Relaxed structures: Mg3Cu2As2Te

In Mg3Cu2As2Te, one Te atom in 4 was replaced by Br or Bi. All runs used one cell of 32 atoms, in which the atoms and the lattice relaxed.

Mg3Cu2As2Te (P4/mmm), relaxed in PBEsol (VASP):
{"group": "P4/mmm", "cell": {"a": 3.997, "c": 9.366}, "sites": [["As", "2g", 0, 0, 0.1829], ["Cu", "2f", 0, 0.5, 0], ["Mg", "1b", 0, 0, 0.5], ["Mg", "2h", 0.5, 0.5, 0.2005], ["Te", "1d", 0.5, 0.5, 0.5]]}

Br substituting for Te in Mg3Cu2As2Te (P4/mmm), 1 in 4, relaxed in PBEsol (VASP):
{"group": "I4/mmm", "cell": {"a": 7.969, "c": 18.654}, "sites": [["As", "16m", 0.2467, 0.2467, 0.3433], ["Br", "2b", 0, 0, 0.5], ["Cu", "16n", 0, 0.2498, 0.2497], ["Mg", "4e", 0, 0, 0.1499], ["Mg", "4e", 0, 0, 0.3503], ["Mg", "8g", 0, 0.5, 0.1504], ["Mg", "8h", 0.249, 0.249, 0], ["Te", "2a", 0, 0, 0], ["Te", "4c", 0, 0.5, 0]]}

Bi substituting for Te in Mg3Cu2As2Te (P4/mmm), 1 in 4, relaxed in PBEsol (VASP):
{"group": "I4/mmm", "cell": {"a": 8.022, "c": 18.705}, "sites": [["As", "16m", 0.2494, 0.2494, 0.1594], ["Bi", "2b", 0, 0, 0.5], ["Cu", "16n", 0, 0.2489, 0.2506], ["Mg", "4e", 0, 0, 0.1502], ["Mg", "4e", 0, 0, 0.3507], ["Mg", "8g", 0, 0.5, 0.1499], ["Mg", "8h", 0.2493, 0.2493, 0.5], ["Te", "2a", 0, 0, 0], ["Te", "4c", 0, 0.5, 0]]}
